Relaxed structures from a DFT study of Si on Al's site in Al7BN8 (Cm)

They can include metastable forms and reference structures, such as a clean host or a free molecule. Learned potentials proposed many of the starting structures, and made any amorphous part.

A periodic cell (Al104B15N120Si, charge -1), relaxed in r2SCAN:
240
Lattice="9.7746 -9.1373 5.2844 -9.7746 -9.1373 -5.2844 4.8652 -9.1373 -10.5552" pbc="T T T"
Si -4.778 -16.838 -13.207
Al -0.01 -16.715 -13.161
Al -0.049 -13.744 -13.163
Al 0.062 -22.856 -13.142
Al 0.054 -19.779 -13.142
N -1.861 -19.74 -13.071
N -1.883 -17.101 -12.973
Al -2.312 -15.255 -12.489
N -4.269 -15.367 -12.378
N 0.81 -21.321 -12.297
B -2.4 -18.337 -12.264
N 0.638 -18.259 -12.29
N 0.839 -15.225 -12.289
N 2.973 -21.331 -10.666
N 2.977 -15.229 -10.679
N -1.931 -18.322 -10.645
Al -0.028 -18.274 -10.576
Al -4.878 -15.237 -10.617
N -1.788 -15.228 -10.632
Al 0.092 -15.224 -10.568
Al -0.032 -12.173 -10.574
N 3.119 -12.193 -10.556
N -1.931 -12.128 -10.627
N 3.149 -24.383 -10.523
Al 0.12 -21.319 -10.542
N 3.121 -18.27 -10.547
Al 2.485 -19.762 -9.66
N 0.587 -16.771 -9.654
Al 2.471 -16.779 -9.663
N -4.297 -16.72 -9.672
Al -2.402 -16.712 -9.708
N -4.292 -13.738 -9.683
Al -2.399 -13.739 -9.706
N 0.587 -13.679 -9.654
Al 2.47 -13.68 -9.662
Al 2.489 -10.701 -9.668
N 5.552 -25.911 -9.582
Al 2.495 -22.89 -9.637
N 5.484 -22.828 -9.62
N 0.603 -19.77 -9.645
N 5.48 -19.819 -9.633
N 5.488 -16.723 -9.638
N 5.49 -13.724 -9.638
N 0.611 -10.676 -9.647
N 5.48 -10.631 -9.633
N 3.295 -7.895 -8.018
Al 0.055 -19.789 -7.871
Al 4.946 -19.767 -7.855
Al 9.811 -19.811 -7.859
Al 4.942 -16.753 -7.861
Al 0.047 -16.729 -7.881
Al 9.838 -16.738 -7.859
Al -4.806 -13.689 -7.885
Al 0.049 -13.713 -7.881
Al 4.94 -13.699 -7.862
Al 4.923 -10.695 -7.869
Al -4.821 -10.65 -7.851
Al 0.074 -10.634 -7.869
Al 4.988 -22.866 -7.849
N 7.902 -19.842 -7.793
N 3.026 -19.639 -7.813
N 3.02 -16.873 -7.814
N -1.87 -16.615 -7.838
N 7.917 -16.601 -7.8
N -1.87 -13.833 -7.834
N 7.918 -13.845 -7.799
N 3.023 -13.602 -7.819
N 3.013 -10.881 -7.805
N -6.738 -10.763 -7.786
N -1.844 -10.509 -7.788
N 3.014 -22.939 -7.73
N 7.829 -22.506 -7.676
N 0.653 -21.292 -6.991
N 5.644 -21.296 -6.991
B 7.316 -21.264 -6.961
N 10.392 -21.338 -7.011
Al 2.493 -21.234 -6.961
N 0.804 -18.259 -7.03
B 2.444 -18.251 -7.017
N 5.531 -18.254 -6.986
N 10.578 -18.274 -7.016
Al 7.375 -18.234 -6.971
N -4.073 -15.223 -7.038
B -2.447 -15.221 -7.032
N 0.638 -15.223 -7.012
Al 2.479 -15.23 -6.999
N 5.701 -15.224 -7.016
B 7.341 -15.226 -7.012
N 10.431 -15.228 -6.987
N -4.229 -12.177 -7.013
Al -2.387 -12.178 -7.002
N 0.799 -12.184 -7.032
B 2.446 -12.195 -7.032
N 5.531 -12.189 -6.99
Al 7.374 -12.214 -6.974
B -7.317 -12.146 -6.985
Al 2.537 -9.224 -7.012
N -4.055 -9.123 -7.016
B -2.423 -9.136 -6.983
N 0.691 -9.118 -7.004
N 5.667 -9.127 -7.047
N 12.756 -18.304 -5.468
N 2.971 -18.261 -5.418
N -1.919 -15.223 -5.42
N 7.876 -15.224 -5.392
N -6.793 -12.161 -5.404
N 2.968 -12.181 -5.414
N -1.888 -9.131 -5.405
N 2.965 -6.017 -5.418
Al 0.111 -18.264 -5.273
Al 4.872 -18.253 -5.272
Al 9.897 -18.264 -5.253
Al -0.021 -15.222 -5.295
N 3.126 -15.223 -5.279
Al 5.004 -15.224 -5.259
Al 9.776 -15.23 -5.269
Al -4.892 -12.173 -5.29
N -1.758 -12.179 -5.271
Al 0.12 -12.178 -5.274
Al 4.863 -12.192 -5.277
Al -9.752 -9.128 -5.278
Al -4.766 -9.125 -5.258
Al 0.007 -9.13 -5.289
N 3.123 -9.135 -5.263
Al 4.998 -9.139 -5.266
N 3.115 -21.282 -5.233
Al 4.995 -21.292 -5.243
N 8.02 -18.245 -5.24
N 8.015 -12.197 -5.245
N -6.637 -9.084 -5.237
Al 0.096 -6.07 -5.221
N 0.607 -19.801 -4.357
Al -2.399 -16.777 -4.384
N 5.506 -16.761 -4.352
Al 12.312 -16.786 -4.405
N 0.599 -16.719 -4.382
Al 2.481 -16.715 -4.395
N -4.278 -13.676 -4.371
Al -2.395 -13.67 -4.379
N 0.596 -13.726 -4.377
Al 2.48 -13.727 -4.396
N 5.497 -13.681 -4.358
Al 7.372 -13.682 -4.362
N -4.27 -10.683 -4.369
Al -2.391 -10.686 -4.375
N 5.478 -10.687 -4.366
Al 7.364 -10.712 -4.351
Al -7.267 -10.589 -4.358
N 0.609 -10.631 -4.364
Al 2.49 -10.632 -4.363
N -4.259 -7.597 -4.373
Al -2.399 -7.578 -4.367
N 0.616 -7.625 -4.369
Al 2.487 -7.635 -4.387
Al 2.486 -19.787 -4.346
N 5.484 -19.747 -4.343
Al 7.37 -19.73 -4.341
Al 7.384 -16.761 -4.348
N 10.426 -16.719 -4.34
N 10.388 -13.729 -4.344
Al -7.15 -7.49 -4.284
N 0.615 -4.52 -4.349
Al 2.491 -4.477 -4.315
Al 0.063 -16.758 -2.602
Al 4.951 -16.724 -2.574
Al 9.883 -16.735 -2.566
N 3.04 -16.644 -2.587
N 3.033 -13.801 -2.588
Al 0.066 -13.692 -2.593
Al 4.944 -13.717 -2.578
Al 9.813 -13.647 -2.584
Al 0.07 -10.676 -2.581
Al 4.944 -10.647 -2.581
N 3.043 -7.712 -2.552
Al 0.079 -7.6 -2.582
Al 4.953 -7.616 -2.601
Al 0.069 -4.566 -2.569
N -1.848 -16.873 -2.548
N 7.961 -16.84 -2.51
N -1.852 -13.576 -2.53
N 7.915 -13.572 -2.514
N -1.845 -10.787 -2.528
N 7.914 -10.785 -2.515
N 3.029 -10.535 -2.512
N -1.827 -7.491 -2.533
N -1.834 -4.69 -2.53
N 3.053 -4.43 -2.51
N 0.792 -15.231 -1.773
B 2.459 -15.224 -1.787
N 0.662 -18.255 -1.714
Al 2.507 -18.233 -1.681
Al -2.363 -15.232 -1.704
N 5.534 -15.219 -1.696
Al 7.367 -15.216 -1.688
N 10.624 -15.149 -1.693
B -2.429 -12.188 -1.732
N 0.656 -12.186 -1.717
Al 2.499 -12.209 -1.685
N 5.698 -12.174 -1.738
B 7.329 -12.172 -1.709
B 2.446 -9.164 -1.715
Al -2.393 -9.126 -1.719
N 0.826 -9.138 -1.743
N 5.534 -9.127 -1.732
Al 7.374 -9.125 -1.722
B -2.431 -6.084 -1.723
N 0.668 -6.083 -1.72
Al 2.508 -6.084 -1.71
Al -2.41 -3.056 -1.724
N 0.829 -3.029 -1.736
B 12.11 -14.833 -1.507
N 2.948 -15.221 -0.339
N 7.868 -12.174 -0.123
N 2.975 -9.142 -0.133
Al 0.183 -15.23 0.019
Al 4.818 -15.216 0.048
N 8.018 -15.215 0.034
Al 0.019 -12.196 0.011
N 3.12 -12.228 0.05
Al 4.991 -12.182 0.024
Al 9.759 -12.161 0.012
Al 0.134 -9.137 0.018
Al 4.873 -9.134 -0.01
N 8.009 -9.13 0.005
Al 0.005 -6.087 -0.002
N 3.138 -6.085 0.017
Al 5.015 -6.086 0.01
Al 0.131 -3.041 0.016
N 5.504 -13.704 0.916
Al 7.361 -13.725 0.922
Al 2.5 -10.717 0.924
N 5.489 -10.624 0.911
Al 7.367 -10.622 0.901
Al 2.503 -7.582 0.908
N 5.493 -7.634 0.91
Al 2.505 -4.589 0.909
Al 2.561 -13.814 1
Al 9.84 -10.632 2.708
N 7.923 -10.544 2.736
B 7.353 -9.159 3.548

A periodic cell (Al41B6N48Si, charge +1), relaxed in HSE06:
96
Lattice="9.7657 0 0.0055 4.8829 -9.1373 0.0027 -0.0177 0 -10.5579" pbc="T T T"
Al 5.022 -6.093 -10.527
Al 9.773 -6.093 -10.544
N 12.911 -6.11 -10.508
N 8.018 -3.063 -10.539
Al 9.895 -3.045 -10.532
N 3.15 -0.001 -10.533
Al 5.029 -0.003 -10.533
Al 12.299 -7.657 -9.688
Al 7.38 -1.574 -9.653
N 5.552 -7.64 -9.579
Al 7.443 -7.645 -9.639
N 10.414 -7.588 -9.616
Al 2.48 -4.616 -9.635
N 10.371 -4.591 -9.615
N 5.475 -4.548 -9.621
Al 7.367 -4.545 -9.649
N 5.5 -1.555 -9.634
Al 2.495 -1.483 -9.641
N 10.372 -1.491 -9.628
N 13.067 -7.915 -8.022
Si 4.983 -7.699 -7.922
Al 4.944 -4.603 -7.853
Al 9.799 -4.513 -7.856
Al 4.975 -1.512 -7.857
Al 9.807 -1.527 -7.867
N 7.975 -7.74 -7.785
Al 9.902 -7.61 -7.838
N 7.89 -4.478 -7.791
N 7.899 -1.759 -7.786
N 3.049 -1.357 -7.788
N 3.003 -4.671 -7.729
N 5.724 -9.075 -7.058
N 5.485 -6.229 -7.076
B 7.395 -9.112 -7
N 10.465 -9.133 -6.99
Al 7.375 -6.125 -6.991
N 10.617 -6.014 -6.968
N 5.69 -3.081 -7.01
B 7.331 -3.073 -7.001
Al 2.489 -2.961 -6.954
N 10.418 -3.013 -6.983
Al 7.423 -0.096 -7.004
B 12.091 -5.693 -6.774
N 7.87 -9.122 -5.412
N 12.719 -6.018 -5.407
N 7.855 -3.054 -5.399
Al 5.014 -9.12 -5.262
Al 9.777 -9.132 -5.278
N 12.908 -9.13 -5.265
Al 4.867 -6.1 -5.298
N 7.993 -6.087 -5.264
Al 9.751 -3.028 -5.263
Al 9.861 -6.073 -5.213
N 3.131 -3.021 -5.239
Al 5.011 -3.042 -5.25
N 5.488 -7.575 -4.368
Al 7.376 -7.575 -4.359
N 10.374 -7.625 -4.357
Al 12.249 -7.643 -4.378
N 5.482 -4.609 -4.374
Al 7.367 -4.598 -4.362
Al 2.503 -1.53 -4.353
N 5.498 -1.493 -4.358
Al 7.382 -1.488 -4.369
N 10.387 -1.524 -4.362
Al 2.484 -4.475 -4.306
N 10.37 -4.525 -4.335
Al 4.956 -7.623 -2.582
Al 9.853 -7.603 -2.567
Al 4.968 -4.565 -2.573
Al 9.836 -4.576 -2.555
Al 4.962 -1.535 -2.576
Al 9.849 -1.5 -2.576
N 12.809 -7.731 -2.538
N 7.929 -7.48 -2.517
N 7.917 -4.71 -2.518
N 3.047 -4.43 -2.492
N 3.042 -1.649 -2.506
N 7.929 -1.402 -2.533
N 5.558 -9.123 -1.707
Al 7.399 -9.131 -1.693
N 5.723 -6.101 -1.725
B 7.353 -6.097 -1.722
N 10.441 -6.089 -1.703
Al 12.282 -6.096 -1.687
B 2.461 -3.041 -1.706
N 5.551 -3.049 -1.715
Al 7.392 -3.05 -1.705
N 10.602 -3.036 -1.729
N 5.72 -0.004 -1.74
B 7.352 -0.028 -1.733
N 7.878 -0.036 -0.195
N 7.886 -6.096 -0.12
N 2.984 -3.05 -0.102
Al 4.886 -3.048 0.002
Al 0.007 -0.006 -0.001

A periodic cell (Al41B6N48Si, charge -1), relaxed in HSE06:
96
Lattice="9.7657 0 0.0055 4.8829 -9.1373 0.0027 -0.0177 0 -10.5579" pbc="T T T"
N 7.991 -9.083 -10.507
Al 9.873 -9.134 -10.525
Al 5.032 -6.089 -10.542
Al 9.685 -6.093 -10.499
N 12.909 -6.1 -10.523
N 7.995 -3.099 -10.517
Al 9.872 -3.053 -10.53
Al -0.012 -0.003 -10.543
Al 12.27 -7.605 -9.654
N 10.406 -7.608 -9.633
Al 7.459 -7.505 -9.551
Al 7.424 -4.674 -9.571
Al 2.486 -4.607 -9.636
N 5.496 -4.554 -9.635
N 10.386 -4.578 -9.636
N 5.467 -1.554 -9.637
Al 7.353 -1.592 -9.642
Al 2.482 -1.465 -9.639
N 10.36 -1.498 -9.63
N 5.481 -7.637 -9.543
Si 4.963 -7.626 -7.871
Al 9.755 -7.562 -7.879
Al 4.984 -4.579 -7.862
Al 9.726 -4.61 -7.881
Al 9.783 -1.558 -7.865
Al 4.929 -1.489 -7.852
N 12.942 -7.552 -7.827
N 3.051 -4.714 -7.772
N 7.88 -1.609 -7.794
N 3.003 -1.448 -7.786
N 7.873 -7.967 -7.695
N 7.828 -4.237 -7.688
Al 7.469 -6.11 -7.204
N 5.602 -9.095 -7.052
N 5.534 -6.193 -7.071
N 10.415 -9.096 -7.005
Al 12.253 -9.125 -6.981
N 10.652 -6.082 -6.997
Al 2.464 -3.072 -6.974
N 10.389 -3.064 -7
N 5.654 -3.018 -6.996
B 7.308 -2.982 -6.976
B 2.481 -0.064 -6.986
B 12.219 -5.991 -6.94
N 7.995 -6.094 -5.36
N 12.758 -6.08 -5.401
N 7.834 -2.994 -5.367
N 2.948 -0.052 -5.392
Al 9.742 -9.129 -5.289
Al 4.892 -6.106 -5.31
Al 9.872 -6.089 -5.274
Al 4.977 -3.033 -5.254
Al 9.73 -3.047 -5.28
Al 0.086 -0.003 -5.261
N 12.864 -9.126 -5.239
N 3.099 -3.052 -5.24
N 5.482 -7.597 -4.38
Al 7.372 -7.585 -4.437
N 10.36 -7.629 -4.358
Al 12.236 -7.635 -4.36
N 5.481 -4.602 -4.397
Al 7.371 -4.601 -4.439
Al 2.477 -4.537 -4.351
N 10.363 -4.548 -4.356
N 10.352 -1.543 -4.353
Al 2.471 -1.565 -4.341
N 5.464 -1.487 -4.346
Al 7.349 -1.477 -4.337
Al 4.941 -7.628 -2.596
Al 9.826 -7.595 -2.573
N 7.908 -7.503 -2.6
N 7.903 -4.692 -2.598
Al 4.949 -4.566 -2.602
Al 9.821 -4.591 -2.573
Al 4.941 -1.535 -2.564
Al 9.827 -1.506 -2.562
N 12.79 -7.743 -2.518
N 3.028 -4.44 -2.514
N 3.019 -1.651 -2.493
N 7.907 -1.391 -2.496
N 5.678 -6.102 -1.773
B 7.337 -6.099 -1.803
N 5.539 -9.121 -1.702
Al 7.385 -9.102 -1.686
N 10.414 -6.092 -1.687
Al 12.255 -6.093 -1.681
N 5.539 -3.058 -1.725
Al 7.383 -3.082 -1.694
B 2.45 -3.036 -1.706
N 10.583 -3.044 -1.733
N 5.7 -0.001 -1.731
B 7.335 -0.017 -1.712
N 7.819 -6.103 -0.337
N 2.984 -3.04 -0.121
N 7.874 -0.021 -0.132
Al 4.891 -3.061 0.003

A periodic cell (Al41B6N48Si, net moment 1 μB), relaxed in HSE06:
96
Lattice="9.7657 0 0.0055 4.8829 -9.1373 0.0027 -0.0177 0 -10.5579" pbc="T T T"
Al -0.001 -0.01 -10.553
Al 5.017 -6.093 -10.522
Al 9.784 -6.085 -10.538
N 12.906 -6.083 -10.501
N 8.024 -3.058 -10.534
Al 4.844 -3.046 -10.535
Al 9.91 -3.042 -10.537
N 3.146 -0.021 -10.523
Al 5.026 -0.004 -10.528
Al 12.299 -7.64 -9.685
Al 7.443 -7.653 -9.635
N 5.55 -7.64 -9.577
N 10.412 -7.587 -9.613
N 5.488 -4.557 -9.626
N 10.383 -4.586 -9.616
Al 2.511 -4.548 -9.598
Al 7.374 -4.543 -9.641
Al 7.386 -1.567 -9.644
Al 2.527 -1.543 -9.604
N 5.509 -1.546 -9.635
N 10.385 -1.493 -9.627
N 13.068 -7.943 -8.03
Si 4.978 -7.687 -7.916
Al 4.9 -4.576 -7.864
Al 9.822 -4.523 -7.852
Al 4.932 -1.538 -7.863
Al 9.831 -1.526 -7.864
N 7.97 -7.699 -7.785
Al 9.891 -7.619 -7.832
N 7.907 -4.469 -7.785
N 7.916 -1.762 -7.781
N 2.99 -4.826 -7.689
N 3.024 -1.234 -7.734
N 5.481 -6.213 -7.076
Al 2.542 -2.978 -7.073
N 5.715 -9.054 -7.047
B 7.392 -9.072 -6.989
Al 7.366 -6.102 -6.988
N 5.715 -3.084 -7.001
B 7.345 -3.075 -7.005
N 10.447 -3.02 -6.994
Al 7.416 -0.11 -7.003
N 5.576 -0.011 -6.995
N 10.591 -6.045 -6.944
B 12.078 -5.761 -6.747
N 7.866 -9.093 -5.39
N 12.708 -6.052 -5.372
N 7.87 -3.053 -5.394
Al 5.005 -9.112 -5.263
Al 9.77 -9.134 -5.28
N 12.898 -9.131 -5.257
Al 4.858 -6.099 -5.302
N 7.976 -6.081 -5.252
N 3.128 -3.027 -5.293
Al 5.006 -3.043 -5.26
Al 9.77 -3.031 -5.28
Al 9.844 -6.081 -5.205
N 5.479 -7.572 -4.358
Al 12.24 -7.649 -4.357
N 5.482 -4.607 -4.376
Al 7.368 -4.588 -4.356
Al 2.506 -1.53 -4.395
N 5.5 -1.497 -4.36
Al 7.382 -1.494 -4.369
N 10.387 -1.521 -4.375
Al 7.368 -7.57 -4.342
N 10.365 -7.632 -4.345
Al 2.485 -4.479 -4.337
N 10.369 -4.528 -4.342
Al 4.955 -7.622 -2.572
Al 9.848 -7.604 -2.557
Al 4.966 -4.56 -2.575
Al 9.835 -4.574 -2.562
N 3.042 -1.64 -2.551
Al 4.961 -1.538 -2.577
Al 9.851 -1.501 -2.585
N 12.807 -7.735 -2.522
N 7.926 -7.477 -2.503
N 7.916 -4.707 -2.512
N 3.047 -4.434 -2.53
N 7.931 -1.4 -2.534
N 5.561 -9.126 -1.708
N 5.72 -6.098 -1.72
B 7.356 -6.098 -1.711
N 10.443 -6.085 -1.703
Al 12.285 -6.079 -1.683
B 2.466 -3.04 -1.745
N 5.551 -3.049 -1.706
Al 7.391 -3.045 -1.696
N 10.59 -3.036 -1.75
Al 2.521 -0.009 -1.693
N 5.719 -0.003 -1.736
B 7.358 -0.021 -1.727
N 2.97 -3.045 -0.224
N 7.884 -0.028 -0.194
N 7.893 -6.096 -0.118

A periodic cell (Al41B6N48Si, charge +1), relaxed in DD-RSH-CAM:
96
Lattice="9.7657 0 0.0055 4.8829 -9.1373 0.0027 -0.0177 0 -10.5579" pbc="T T T"
Al 5.02 -6.096 -10.525
Al 9.773 -6.094 -10.543
N 12.909 -6.111 -10.507
N 8.013 -3.064 -10.538
Al 9.891 -3.046 -10.534
N 3.148 -0.001 -10.533
Al 5.029 -0.004 -10.533
Al 12.303 -7.663 -9.688
Al 7.375 -1.577 -9.655
N 5.55 -7.644 -9.579
Al 7.438 -7.645 -9.641
N 10.416 -7.59 -9.615
Al 2.474 -4.619 -9.633
N 5.473 -4.55 -9.622
N 10.368 -4.59 -9.615
Al 7.366 -4.546 -9.647
N 5.496 -1.554 -9.634
Al 2.493 -1.482 -9.644
N 10.37 -1.494 -9.627
N 13.08 -7.937 -8.033
Si 4.985 -7.703 -7.924
Al 4.946 -4.605 -7.852
Al 9.801 -4.511 -7.854
Al 4.978 -1.51 -7.855
Al 9.808 -1.53 -7.867
N 7.977 -7.738 -7.79
Al 9.905 -7.609 -7.838
N 7.893 -4.48 -7.791
N 7.9 -1.759 -7.789
N 3.051 -1.359 -7.792
N 3.003 -4.666 -7.723
N 5.726 -9.075 -7.061
N 5.487 -6.232 -7.077
B 7.397 -9.111 -7.003
N 10.468 -9.131 -6.991
Al 7.377 -6.127 -6.991
N 10.619 -6.007 -6.962
N 5.69 -3.082 -7.008
B 7.333 -3.072 -7.003
Al 2.49 -2.956 -6.95
N 10.421 -3.012 -6.981
Al 7.427 -0.099 -7.007
B 12.088 -5.679 -6.766
N 7.87 -9.12 -5.412
N 12.718 -6.011 -5.407
N 7.854 -3.053 -5.398
Al 5.011 -9.119 -5.263
Al 9.776 -9.13 -5.28
N 12.906 -9.127 -5.264
Al 4.866 -6.099 -5.301
N 7.99 -6.086 -5.262
Al 9.749 -3.027 -5.263
Al 9.86 -6.07 -5.211
N 3.127 -3.018 -5.235
Al 5.009 -3.04 -5.25
N 5.485 -7.575 -4.369
Al 7.374 -7.574 -4.36
N 10.372 -7.623 -4.358
Al 12.244 -7.64 -4.377
N 5.482 -4.608 -4.377
Al 7.367 -4.597 -4.362
Al 2.5 -1.527 -4.352
N 5.496 -1.491 -4.359
Al 7.378 -1.486 -4.371
N 10.385 -1.522 -4.363
Al 2.483 -4.472 -4.302
N 10.37 -4.522 -4.334
Al 4.96 -7.623 -2.581
Al 9.855 -7.602 -2.567
Al 4.971 -4.563 -2.575
Al 9.837 -4.577 -2.555
Al 4.965 -1.536 -2.575
Al 9.851 -1.501 -2.575
N 12.813 -7.728 -2.54
N 7.931 -7.483 -2.52
N 7.919 -4.707 -2.518
N 3.049 -4.432 -2.491
N 3.044 -1.648 -2.508
N 7.931 -1.403 -2.538
N 5.56 -9.124 -1.709
Al 7.4 -9.131 -1.694
N 5.722 -6.099 -1.722
B 7.353 -6.098 -1.722
N 10.441 -6.088 -1.701
Al 12.281 -6.097 -1.686
N 5.552 -3.05 -1.714
B 2.461 -3.041 -1.705
Al 7.391 -3.049 -1.705
N 10.602 -3.038 -1.726
N 5.721 -0.003 -1.739
B 7.354 -0.03 -1.732
N 7.881 -0.039 -0.195
N 7.887 -6.096 -0.118
N 2.985 -3.053 -0.097
Al 4.885 -3.048 0.001
Al 0.007 -0.012 -0.004

A periodic cell (Al41B6N48Si, charge -1), relaxed in DD-RSH-CAM:
96
Lattice="9.7657 0 0.0055 4.8829 -9.1373 0.0027 -0.0177 0 -10.5579" pbc="T T T"
N 7.99 -9.085 -10.507
Al 9.873 -9.135 -10.525
Al 5.027 -6.089 -10.539
Al 9.687 -6.094 -10.501
N 12.904 -6.1 -10.523
N 7.993 -3.097 -10.518
Al 9.87 -3.053 -10.529
Al -0.013 -0.005 -10.543
Al 12.27 -7.607 -9.656
N 10.407 -7.61 -9.634
Al 7.456 -7.508 -9.552
Al 7.42 -4.671 -9.573
Al 2.483 -4.607 -9.638
N 5.492 -4.554 -9.636
N 10.385 -4.576 -9.637
N 5.468 -1.554 -9.637
Al 7.353 -1.591 -9.642
Al 2.482 -1.465 -9.639
N 10.361 -1.498 -9.631
N 5.478 -7.637 -9.543
Si 4.96 -7.626 -7.872
Al 9.76 -7.566 -7.879
Al 4.982 -4.582 -7.864
Al 9.729 -4.606 -7.881
Al 9.784 -1.556 -7.865
Al 4.932 -1.492 -7.852
N 12.944 -7.558 -7.831
N 3.049 -4.711 -7.772
N 7.882 -1.609 -7.796
N 3.006 -1.447 -7.786
N 7.876 -7.963 -7.696
N 7.828 -4.24 -7.69
Al 7.466 -6.111 -7.198
N 5.6 -9.091 -7.052
N 5.531 -6.196 -7.071
N 10.417 -9.1 -7.004
Al 12.255 -9.128 -6.982
N 10.65 -6.081 -6.995
Al 2.464 -3.068 -6.973
N 10.39 -3.06 -6.999
N 5.652 -3.022 -6.996
B 7.31 -2.987 -6.978
B 2.486 -0.058 -6.987
B 12.216 -5.985 -6.936
N 7.993 -6.094 -5.355
N 12.758 -6.078 -5.398
N 7.837 -2.995 -5.365
N 2.951 -0.05 -5.391
Al 9.744 -9.13 -5.289
Al 4.891 -6.107 -5.309
Al 9.871 -6.089 -5.272
Al 4.977 -3.035 -5.254
Al 9.732 -3.046 -5.28
Al 0.084 -0.001 -5.261
N 12.863 -9.126 -5.239
N 3.098 -3.05 -5.24
N 5.483 -7.597 -4.38
Al 7.372 -7.585 -4.435
N 10.361 -7.629 -4.359
Al 12.236 -7.636 -4.361
N 5.481 -4.603 -4.397
Al 7.37 -4.6 -4.436
Al 2.476 -4.535 -4.351
N 10.363 -4.548 -4.357
N 10.353 -1.54 -4.354
Al 2.471 -1.564 -4.343
N 5.465 -1.489 -4.348
Al 7.349 -1.478 -4.34
Al 4.944 -7.628 -2.594
Al 9.827 -7.595 -2.575
N 7.909 -7.505 -2.599
N 7.905 -4.689 -2.597
Al 4.95 -4.566 -2.601
Al 9.822 -4.592 -2.574
Al 4.942 -1.536 -2.566
Al 9.829 -1.506 -2.563
N 12.792 -7.741 -2.52
N 3.03 -4.442 -2.516
N 3.021 -1.649 -2.496
N 7.908 -1.392 -2.499
N 5.677 -6.102 -1.77
B 7.338 -6.098 -1.796
N 5.54 -9.122 -1.701
Al 7.385 -9.103 -1.685
N 10.415 -6.092 -1.689
Al 12.254 -6.093 -1.682
N 5.539 -3.058 -1.725
Al 7.382 -3.08 -1.694
B 2.449 -3.035 -1.706
N 10.581 -3.043 -1.731
N 5.699 -0.002 -1.732
B 7.334 -0.017 -1.713
N 7.822 -6.103 -0.333
N 2.984 -3.04 -0.12
N 7.875 -0.021 -0.132
Al 4.89 -3.059 0.002

A periodic cell (Al41B6N48Si, net moment 1 μB), relaxed in DD-RSH-CAM:
96
Lattice="9.7657 0 0.0055 4.8829 -9.1373 0.0027 -0.0177 0 -10.5579" pbc="T T T"
Al -0.001 -0.013 -10.554
Al 5.015 -6.093 -10.521
Al 9.785 -6.087 -10.538
N 12.905 -6.086 -10.5
N 8.021 -3.06 -10.534
Al 4.844 -3.047 -10.535
Al 9.907 -3.044 -10.536
N 3.144 -0.019 -10.523
Al 5.025 -0.004 -10.528
Al 12.303 -7.645 -9.685
Al 7.441 -7.652 -9.635
N 5.55 -7.641 -9.577
N 10.415 -7.589 -9.613
Al 2.507 -4.55 -9.599
N 5.487 -4.559 -9.626
N 10.381 -4.586 -9.616
Al 7.372 -4.544 -9.642
Al 7.383 -1.57 -9.647
Al 2.525 -1.541 -9.606
N 5.508 -1.545 -9.636
N 10.383 -1.495 -9.628
N 13.076 -7.952 -8.035
Si 4.98 -7.692 -7.918
Al 4.9 -4.578 -7.865
Al 9.822 -4.52 -7.851
Al 4.934 -1.536 -7.864
Al 9.83 -1.528 -7.866
N 7.972 -7.698 -7.786
Al 9.893 -7.618 -7.832
N 7.907 -4.471 -7.786
N 7.915 -1.761 -7.783
N 2.988 -4.818 -7.685
N 3.025 -1.236 -7.735
N 5.481 -6.216 -7.077
Al 2.538 -2.974 -7.064
N 5.714 -9.055 -7.047
B 7.393 -9.074 -6.99
Al 7.367 -6.103 -6.989
N 5.713 -3.084 -7.001
B 7.345 -3.074 -7.005
N 10.445 -3.018 -6.993
Al 7.419 -0.111 -7.006
N 5.579 -0.009 -6.996
N 10.591 -6.041 -6.94
B 12.077 -5.753 -6.744
N 7.869 -9.092 -5.389
N 12.709 -6.048 -5.371
N 7.871 -3.052 -5.391
Al 5.004 -9.112 -5.263
Al 9.772 -9.133 -5.28
N 12.897 -9.131 -5.258
Al 4.859 -6.099 -5.303
N 7.976 -6.081 -5.252
N 3.126 -3.025 -5.288
Al 5.005 -3.042 -5.26
Al 9.769 -3.029 -5.278
Al 9.844 -6.079 -5.203
N 5.479 -7.572 -4.36
Al 12.239 -7.648 -4.359
N 5.483 -4.606 -4.377
Al 7.367 -4.589 -4.358
Al 2.505 -1.528 -4.392
N 5.5 -1.497 -4.361
Al 7.381 -1.493 -4.37
N 10.387 -1.519 -4.375
Al 7.368 -7.569 -4.345
N 10.365 -7.63 -4.345
Al 2.484 -4.476 -4.334
N 10.369 -4.527 -4.341
Al 4.956 -7.623 -2.573
Al 9.85 -7.603 -2.558
Al 4.967 -4.559 -2.575
Al 9.836 -4.575 -2.561
N 3.043 -1.636 -2.55
Al 4.962 -1.539 -2.578
Al 9.852 -1.501 -2.585
N 12.808 -7.732 -2.525
N 7.927 -7.479 -2.506
N 7.918 -4.705 -2.514
N 3.048 -4.437 -2.529
N 7.931 -1.402 -2.536
N 5.561 -9.127 -1.708
N 5.718 -6.099 -1.719
B 7.356 -6.098 -1.711
N 10.443 -6.085 -1.702
Al 12.284 -6.08 -1.682
B 2.466 -3.04 -1.741
N 5.551 -3.049 -1.706
Al 7.39 -3.046 -1.697
N 10.588 -3.037 -1.748
Al 2.52 -0.007 -1.692
N 5.717 -0.003 -1.735
B 7.357 -0.021 -1.726
N 2.971 -3.045 -0.222
N 7.887 -0.03 -0.193
N 7.895 -6.097 -0.116
